Relaxed surfaces of As2Ga4O9 (P2/m)

Miller indices refer to the conventional cell with roughly a = 11.3 Å, b = 5.8 Å, c = 11.0 Å, beta = 90.3°. A slab's termination, or an adsorbate's site, needn't be the most stable one. Unless it was free, the lattice is the bulk crystal's, which may come from another functional.

A (10-1) slab (16 As, 32 Ga and 72 O atoms), relaxed in r2SCAN with the first 62 atoms held:
120
Lattice="5.7917 0 0 0 15.7371 0 0 0 31.1328" pbc="T T F"
O 1.563 9.132 11.925
O 4.229 9.132 11.925
O 1.431 1.535 12.023
O 4.361 1.535 12.023
As 2.896 2.721 12.065
As 2.896 10.352 12.071
Ga 0 5.26 12.194
Ga 0 13.146 12.155
O 0 7.061 12.587
O 0 14.952 12.635
O 2.896 14.99 12.634
O 2.896 6.779 12.776
Ga 1.434 0.145 13.495
Ga 4.358 0.145 13.495
O 0 4.059 13.507
Ga 1.434 7.974 13.519
Ga 4.358 7.974 13.519
O 0 11.928 13.507
O 2.896 1.34 14.238
O 0 1.058 14.428
O 0 8.904 14.38
O 2.896 8.866 14.38
Ga 0 2.859 14.82
As 2.896 5.398 14.95
Ga 0 10.71 14.859
As 2.896 13.504 14.944
O 1.431 6.584 14.991
O 4.361 6.584 14.991
O 1.563 14.724 15.09
O 4.229 14.724 15.09
O 1.557 2.973 15.906
O 4.235 2.973 15.906
As 2.896 1.738 15.989
O 1.449 10.661 16.075
O 4.343 10.661 16.075
As 0 6.761 16.163
Ga 2.896 9.431 16.189
Ga 0 14.793 16.18
O 0 5.041 16.509
O 2.896 5.226 16.71
O 0 13.01 16.661
O 2.896 13.112 16.698
Ga 1.433 12.038 17.42
Ga 4.359 12.038 17.42
O 0 0.25 17.494
O 2.896 8.119 17.494
Ga 1.433 4.2 17.569
Ga 4.359 4.2 17.569
O 2.896 3.126 18.291
O 0 3.228 18.327
O 2.896 11.012 18.278
O 0 11.197 18.479
Ga 0 1.444 18.809
Ga 2.896 6.807 18.799
As 0 9.477 18.826
O 1.449 5.576 18.913
O 4.343 5.576 18.913
As 2.896 14.5 18.999
O 1.557 13.265 19.083
O 4.235 13.265 19.083
O 1.563 1.514 19.899
O 4.229 1.514 19.899
As 2.896 12.978 6.695
O 1.439 14.015 6.789
O 4.353 14.015 6.789
As 2.896 5.877 6.914
O 1.583 6.896 7.375
O 4.209 6.896 7.375
As 0 14.32 7.862
Ga 0 6.684 8.252
O 2.896 12.297 8.416
O 2.896 4.692 8.493
O 0 12.643 8.537
O 0 4.802 8.627
Ga 1.451 4.023 9.519
Ga 4.341 4.023 9.519
Ga 1.435 11.831 9.594
Ga 4.356 11.831 9.594
O 2.896 15.437 9.561
O 0 7.53 9.828
O 0 10.632 9.944
O 0 2.833 10.116
O 2.896 2.91 10.258
O 2.896 10.689 10.294
As 0 1.169 10.818
Ga 0 9 10.806
Ga 2.896 14.335 10.883
As 2.896 6.421 11.037
O 1.474 13.016 11.031
O 4.318 13.016 11.031
O 1.554 5.133 11.114
O 4.238 5.133 11.114
As 2.896 2.746 20.028
O 1.448 9.586 19.982
O 4.344 9.586 19.982
As 2.896 10.81 20.039
Ga 0 5.463 20.118
Ga 0 13.26 20.207
O 2.896 7.323 20.623
O 2.896 14.909 20.78
O 0 14.996 20.84
O 0 7.145 20.886
O 0 3.996 21.116
O 0 11.889 21.283
Ga 1.427 0.362 21.479
Ga 4.365 0.362 21.479
Ga 1.445 8.248 21.489
Ga 4.347 8.248 21.489
O 0 1.252 22.334
O 0 9.075 22.407
O 2.896 1.053 22.47
O 2.896 8.996 22.489
Ga 0 3.152 22.722
Ga 0 10.92 22.805
Ga 2.896 2.643 23.488
O 1.592 11.173 23.651
O 4.2 11.173 23.651
O 1.397 3.409 23.809
O 4.395 3.409 23.809
As 2.896 10.126 24.091

A (001) slab (16 As, 32 Ga and 72 O atoms), relaxed in r2SCAN:
120
Lattice="11.3797 0 0 0 11.5835 0 0 0 24.9669" pbc="T T F"
O 11.305 5.792 6.966
As 9.548 2.738 7.291
As 9.548 8.845 7.291
O 5.415 0 7.395
O 8.556 4.234 7.353
Ga 9.581 5.792 7.405
O 8.556 7.349 7.353
Ga 7.099 0 7.575
O 8.292 1.511 7.648
O 8.292 10.072 7.648
O 2.761 5.792 8.393
O 2.277 0 8.478
O 3.463 2.844 8.491
Ga 0.839 5.792 8.504
O 3.463 8.74 8.491
As 5.289 2.798 8.829
As 5.289 8.785 8.829
O 9.878 2.892 9.073
O 9.878 8.692 9.073
Ga 0.406 0 9.184
O 9.751 5.792 9.316
O 9.962 0 9.412
Ga 2.878 1.408 9.598
Ga 3.01 4.367 9.605
Ga 3.01 7.217 9.605
Ga 2.878 10.176 9.598
O 7.367 0 9.668
Ga 8.668 1.451 9.66
O 1.051 4.367 9.685
Ga 8.514 4.356 9.658
O 7.275 5.792 9.737
O 1.051 7.216 9.685
Ga 8.514 7.227 9.658
Ga 8.668 10.133 9.66
O 0.957 1.536 9.939
O 4.926 4.262 9.915
O 4.926 7.322 9.915
O 0.957 10.047 9.939
O 4.857 1.498 10.021
O 4.857 10.086 10.021
O 7.479 2.869 10.145
O 7.479 8.714 10.145
Ga 5.769 0 10.686
Ga 5.721 5.792 10.707
Ga 0.693 3.052 10.843
Ga 0.693 8.531 10.843
O 3.029 0 11.075
O 2.702 2.96 11.11
O 3.129 5.792 11.078
O 2.702 8.623 11.11
O 8.89 1.415 11.648
O 8.89 10.168 11.648
O 8.893 4.345 11.661
O 8.893 7.239 11.661
As 7.898 2.882 12.352
As 2.018 5.792 12.413
As 7.898 8.702 12.352
As 1.979 0 12.46
O 5.917 0 12.466
O 0.152 2.896 12.483
O 5.766 5.792 12.501
As 9.705 5.792 12.507
O 0.152 8.688 12.483
As 9.666 0 12.554
As 3.785 2.91 12.615
As 3.785 8.674 12.615
O 2.791 1.447 13.306
O 2.794 4.377 13.319
O 2.794 7.207 13.319
O 2.791 10.137 13.306
O 8.555 0 13.889
O 8.981 2.831 13.857
O 8.654 5.792 13.892
O 8.981 8.752 13.857
Ga 10.991 2.739 14.124
Ga 10.991 8.844 14.124
Ga 5.962 0 14.26
Ga 5.914 5.792 14.281
O 4.205 2.923 14.822
O 4.205 8.661 14.822
O 6.827 4.294 14.946
O 6.827 7.289 14.946
O 10.727 4.256 15.028
O 10.727 7.328 15.028
O 6.758 1.53 15.052
O 6.758 10.053 15.052
O 4.409 0 15.23
Ga 3.17 1.436 15.309
O 10.633 1.425 15.282
Ga 3.015 4.341 15.307
O 4.317 5.792 15.299
Ga 3.015 7.243 15.307
Ga 3.17 10.148 15.309
O 10.633 10.159 15.282
Ga 8.674 1.425 15.362
Ga 8.806 4.384 15.368
Ga 8.806 7.2 15.368
Ga 8.674 10.159 15.362
O 1.721 5.792 15.555
O 1.932 0 15.651
Ga 11.277 5.792 15.783
O 1.805 2.9 15.893
O 1.805 8.683 15.893
As 6.395 2.994 16.138
As 6.395 8.59 16.138
Ga 10.844 0 16.463
O 8.221 2.948 16.476
O 9.406 5.792 16.489
O 8.221 8.635 16.476
O 8.923 0 16.574
O 3.392 4.281 17.319
O 3.392 7.303 17.319
Ga 4.585 5.792 17.392
Ga 2.102 0 17.562
O 3.127 1.558 17.613
O 6.269 5.792 17.572
O 3.127 10.026 17.613
As 2.136 3.053 17.676
As 2.136 8.53 17.676
O 0.378 0 18.001

A (100) slab (8 As, 16 Ga and 36 O atoms), relaxed in r2SCAN with the first 26 atoms held:
60
Lattice="5.7917 0 0 0 11.028 0 0 0 24.5931" pbc="T T F"
O 2.896 1.275 10.462
Ga 1.433 2.604 10.61
Ga 4.359 2.604 10.61
O 0 1.257 10.734
Ga 1.434 8.097 10.679
Ga 4.358 8.097 10.679
O 1.431 10.122 10.667
O 4.361 10.122 10.667
O 0 3.824 10.789
O 2.896 3.868 10.888
O 1.563 6.144 10.943
O 4.229 6.144 10.943
As 2.896 10.911 11.553
Ga 0 5.404 11.746
O 0 8.054 11.984
O 2.896 8.386 12.056
O 1.557 2.25 12.646
O 4.235 2.25 12.646
Ga 0 1.544 13.479
As 2.896 3.163 13.481
O 0 5.279 13.518
O 0 10.793 13.518
As 2.896 7.395 13.554
Ga 0 9.014 13.556
O 1.557 8.308 14.389
O 4.235 8.308 14.389
O 1.448 8.128 6.929
O 4.343 8.128 6.929
Ga 0 7.434 7.661
Ga 2.896 8.813 7.669
O 2.896 10.77 7.905
O 0 5.512 8.032
Ga 2.896 1.428 8.302
Ga 0 3.813 8.322
O 1.448 2.635 8.645
O 4.344 2.635 8.645
O 0 8.223 9.45
O 2.896 7.998 9.49
As 0 10.776 9.694
As 2.896 5.474 9.928
O 2.896 2.139 14.945
O 0 2.473 15.05
Ga 0 5.168 15.306
As 2.896 10.62 15.65
O 1.506 4.393 16.128
O 4.286 4.393 16.128
Ga 1.435 2.428 16.349
Ga 4.357 2.428 16.349
O 0 6.723 16.291
Ga 1.426 7.963 16.331
Ga 4.365 7.963 16.331
O 2.896 6.779 16.421
O 1.514 0.427 16.518
O 4.278 0.427 16.518
O 0 9.174 16.713
O 2.896 9.239 16.762
As 2.896 4.794 17.249
O 2.896 2.871 17.497
As 0 0.111 17.6
O 0 2.001 17.596

A (10-2) slab (24 As, 48 Ga and 108 O atoms), relaxed in r2SCAN with the first 122 atoms held:
180
Lattice="5.7917 0 0 0 25.1533 0 0 0 32.6807" pbc="T T F"
O 0 0.416 11.352
O 0 12.993 11.352
O 0 9.905 11.505
O 2.896 10.013 11.508
O 1.449 7.492 11.694
O 4.343 7.492 11.694
O 1.431 3.281 11.959
O 4.361 3.281 11.959
O 2.896 20.735 12.047
O 0 20.698 12.06
Ga 2.896 6.361 12.192
Ga 0 14.542 12.22
Ga 0 18.833 12.178
As 2.896 2.143 12.295
Ga 1.433 9.223 12.533
Ga 4.359 9.223 12.533
Ga 1.434 21.853 12.581
Ga 4.358 21.853 12.581
O 2.896 23.223 12.907
As 0 3.821 13.014
As 2.896 16.157 12.983
Ga 0 24.847 12.978
O 1.563 14.954 13.232
O 4.229 14.954 13.232
O 0 23.015 13.176
As 2.896 12.059 13.25
O 2.896 8.523 13.672
O 1.557 10.915 13.721
O 4.235 10.915 13.721
O 2.896 5.53 13.846
O 0 8.762 13.804
O 0 18.107 13.846
O 0 2.299 13.888
O 1.557 0.146 13.971
O 4.235 0.146 13.971
O 2.896 2.538 14.02
As 2.896 24.155 14.441
O 0 13.199 14.516
O 1.563 21.26 14.46
O 4.229 21.26 14.46
As 0 7.24 14.678
Ga 0 11.367 14.714
As 2.896 20.057 14.709
O 2.896 12.992 14.785
Ga 1.434 14.361 15.111
Ga 4.358 14.361 15.111
Ga 1.433 1.838 15.159
Ga 4.359 1.838 15.159
As 2.896 8.918 15.397
Ga 2.896 4.7 15.5
Ga 0 17.381 15.514
Ga 0 21.672 15.472
O 0 15.516 15.632
O 2.896 15.479 15.645
O 1.431 7.78 15.733
O 4.361 7.78 15.733
O 1.449 3.569 15.998
O 4.343 3.569 15.998
O 2.896 1.048 16.184
O 0 1.156 16.186
O 0 10.644 16.34
O 0 23.221 16.34
O 0 20.133 16.494
O 2.896 20.241 16.497
O 1.449 17.72 16.683
O 4.343 17.72 16.683
O 1.431 13.509 16.947
O 4.361 13.509 16.947
O 0 5.773 17.049
O 2.896 5.81 17.036
Ga 0 3.908 17.166
Ga 2.896 16.589 17.181
Ga 0 24.77 17.209
As 2.896 12.371 17.284
Ga 1.433 19.451 17.522
Ga 4.359 19.451 17.522
Ga 1.434 6.928 17.57
Ga 4.358 6.928 17.57
O 2.896 8.297 17.896
As 2.896 1.232 17.972
Ga 0 9.922 17.966
As 0 14.049 18.002
O 1.563 0.029 18.22
O 4.229 0.029 18.22
O 0 8.09 18.165
As 2.896 22.287 18.239
O 2.896 18.751 18.661
O 1.557 21.142 18.71
O 4.235 21.142 18.71
O 0 3.182 18.835
O 2.896 15.758 18.835
O 0 18.99 18.793
O 0 12.527 18.876
O 1.557 10.374 18.96
O 4.235 10.374 18.96
O 2.896 12.766 19.008
O 1.563 6.335 19.449
O 4.229 6.335 19.449
As 2.896 9.23 19.43
O 0 23.427 19.505
As 2.896 5.131 19.698
As 0 17.468 19.667
Ga 0 21.595 19.703
O 2.896 23.22 19.774
Ga 1.433 12.065 20.148
Ga 4.359 12.065 20.148
Ga 1.434 24.589 20.099
Ga 4.358 24.589 20.099
As 2.896 19.145 20.386
Ga 0 2.455 20.503
Ga 0 6.746 20.461
Ga 2.896 14.928 20.488
O 0 0.59 20.621
O 2.896 0.554 20.633
O 1.431 18.007 20.722
O 4.361 18.007 20.722
O 1.449 13.797 20.986
O 4.343 13.797 20.986
O 2.896 11.276 21.173
O 0 11.384 21.175
O 0 8.296 21.329
O 0 20.872 21.329
O 1.475 17.905 6.77
O 4.317 17.905 6.77
As 2.896 16.838 7.055
As 0 18.48 7.669
As 2.896 1.485 8.142
O 1.586 0.663 8.893
O 4.206 0.663 8.893
O 2.896 16.902 8.884
O 0 17.14 8.852
O 2.896 3.106 9.298
O 1.554 11.287 9.47
O 4.237 11.287 9.47
O 0 2.977 9.553
As 2.896 10.208 9.615
Ga 0 1.073 9.693
Ga 1.462 4.042 10.096
Ga 4.33 4.042 10.096
O 0 5.353 10.095
Ga 1.439 16.798 10.18
Ga 4.353 16.798 10.18
Ga 0 11.481 10.429
Ga 2.896 19.604 10.464
O 2.896 5.235 10.65
Ga 0 6.954 10.866
O 0 15.908 10.973
O 1.462 18.423 11.089
O 4.33 18.423 11.089
O 2.896 15.946 11.17
O 1.485 2.912 21.49
O 4.307 2.912 21.49
O 2.896 5.338 21.481
O 0 5.381 21.706
O 2.896 16.048 22.017
Ga 2.896 1.785 22.08
Ga 0 14.077 22.14
Ga 0 9.848 22.233
O 0 15.961 22.268
Ga 1.435 4.489 22.525
Ga 4.356 4.489 22.525
Ga 1.442 17.172 22.564
Ga 4.35 17.172 22.564
As 2.896 11.013 23.016
Ga 0 20.154 22.996
O 1.577 9.923 23.175
O 4.215 9.923 23.175
O 0 18.271 23.156
O 2.896 18.2 23.282
O 0 13.114 23.627
O 2.896 1.349 23.749
O 1.596 20.619 23.732
O 4.196 20.619 23.732
O 0 4.021 23.757
O 2.896 4.424 23.771
As 2.896 19.754 24.468
As 0 2.651 24.958
As 2.896 4.311 25.64
O 1.437 3.305 25.859
O 4.355 3.305 25.859
